Relaxed structures: PbTiO3/CaSnO3 on PbTiO3(001)

Each layer is strained to the substrate's lattice, and an alloy is one ordered cell. In a superlattice, the layers' middles were held while the interfaces relaxed.

Bulk CaSnO3, strained in its (001) plane, started from a⁻a⁻c⁺ tilts (CaSnO3), relaxed in r2SCAN:
{"group": "Pnma", "cell": {"a": 5.564, "b": 7.931, "c": 5.564}, "sites": [["Ca", "4c", 0.0485, 0.75, 0.4887], ["O", "4c", 0.0363, 0.25, 0.1017], ["O", "8d", 0.2001, 0.0537, 0.6985], ["Sn", "4a", 0, 0, 0]]}

Bulk CaSnO3, strained in its (001) plane, started from a⁻a⁻c⁻ tilts (CaSnO3), relaxed in r2SCAN:
{"group": "C2/c", "cell": {"a": 9.71, "b": 5.564, "c": 5.564, "beta": 124.39}, "sites": [["Ca", "4e", 0, 0.2542, 0.75], ["O", "4e", 0, 0.3338, 0.25], ["O", "8f", 0.2093, 0.0547, 0.1548], ["Sn", "4d", 0.25, 0.25, 0.5]]}

A superlattice of the two layers (11 Ca, 72 O, 13 Pb, 11 Sn and 13 Ti atoms), relaxed in r2SCAN:
120
Lattice="5.564 0 0 0 5.564 0 0 0 47.3736" pbc="T T T"
Ti 2.736 2.731 0.118
Sn 0.009 5.526 0.071
O 3.951 1.251 0.377
O 4.332 3.957 0.388
Ca 5.516 2.544 1.948
Ca 2.828 5.299 1.945
O 0.526 0.182 2.036
O 2.299 2.923 1.984
O 4.464 3.881 3.544
O 3.866 1.093 3.552
Sn 5.548 0 3.992
Sn 2.792 2.775 3.986
O 1.106 1.663 4.406
O 1.671 4.437 4.391
Ca 2.71 0.267 5.945
O 3.357 2.574 5.958
Ca 0.069 3.05 5.953
O 4.988 5.354 5.959
O 1.104 1.669 7.505
O 1.678 4.451 7.505
Sn 0 0 7.931
Sn 2.782 2.782 7.931
O 3.886 1.113 8.357
O 4.46 3.895 8.357
O 0.566 0.202 9.914
Ca 5.501 2.512 9.914
O 2.216 2.984 9.914
Ca 2.845 5.294 9.914
O 3.886 1.113 11.471
O 4.46 3.895 11.471
Sn 0 0 11.897
Sn 2.782 2.782 11.897
O 1.104 1.669 12.323
O 1.678 4.451 12.323
Ca 2.719 0.27 13.88
O 3.348 2.58 13.88
Ca 0.063 3.052 13.88
O 4.998 5.362 13.88
O 1.105 1.665 15.416
O 1.674 4.452 15.441
Sn 5.557 0.007 15.856
Sn 2.779 2.779 15.854
O 3.878 1.112 16.286
O 4.454 3.899 16.294
O 0.545 0.224 17.832
O 2.215 2.958 17.825
Ca 2.827 5.284 17.843
Ca 5.489 2.535 17.866
O 3.873 1.121 19.424
O 4.42 3.918 19.434
Sn 5.561 0.007 19.806
Sn 2.743 2.767 19.809
O 1.673 4.47 20.09
O 1.017 1.74 20.225
O 3.189 2.744 21.838
Pb 2.755 0.124 21.883
O 5.267 5.394 21.855
Ca 0.008 2.99 21.961
O 1.272 1.455 23.555
O 1.446 4.163 23.604
Ti 5.549 0.135 23.761
Ti 2.825 2.909 23.755
O 4.103 1.28 23.921
O 4.26 4.046 23.936
O 2.628 2.678 25.74
O 0.166 5.483 25.738
Pb 2.805 0.211 25.782
Pb 0.036 2.993 25.757
O 4.166 1.32 27.621
O 4.185 4.11 27.616
Ti 0.018 0.116 27.707
Ti 2.79 2.899 27.705
O 1.42 1.312 27.812
O 1.372 4.094 27.804
Pb 2.795 0.157 29.692
O 2.904 2.715 29.675
Pb 0.009 2.939 29.69
O 5.446 5.494 29.676
Ti 0 0 31.643
O 1.387 1.395 31.558
Ti 2.782 2.782 31.643
O 1.395 4.177 31.558
O 4.169 1.387 31.727
O 4.177 4.169 31.727
O 0.117 0 33.609
Pb 2.786 0 33.609
O 2.665 2.782 33.609
Pb 5.56 2.782 33.609
O 4.169 1.387 35.491
O 4.177 4.169 35.491
Ti 0 0 35.575
Ti 2.782 2.782 35.575
O 1.387 1.395 35.66
O 1.395 4.177 35.66
Pb 2.778 0 37.542
O 5.447 0 37.542
Pb 0.004 2.782 37.542
O 2.899 2.782 37.542
O 1.369 1.467 39.42
O 1.408 4.252 39.416
Ti 2.787 2.689 39.517
Ti 5.562 5.474 39.492
O 4.181 1.451 39.583
O 4.166 4.237 39.581
O 0.122 0.099 41.478
Pb 0.02 2.582 41.462
O 2.657 2.893 41.47
Pb 2.773 5.351 41.462
O 4.198 1.484 43.327
O 4.153 4.262 43.336
Ti 5.55 5.467 43.42
O 1.371 1.489 43.538
Ti 2.799 2.678 43.482
O 1.405 4.268 43.546
O 5.364 0.115 45.399
Pb 5.563 2.652 45.357
O 2.973 2.857 45.425
Pb 2.763 5.404 45.365
O 1.192 1.667 47.242
O 1.676 4.391 47.24
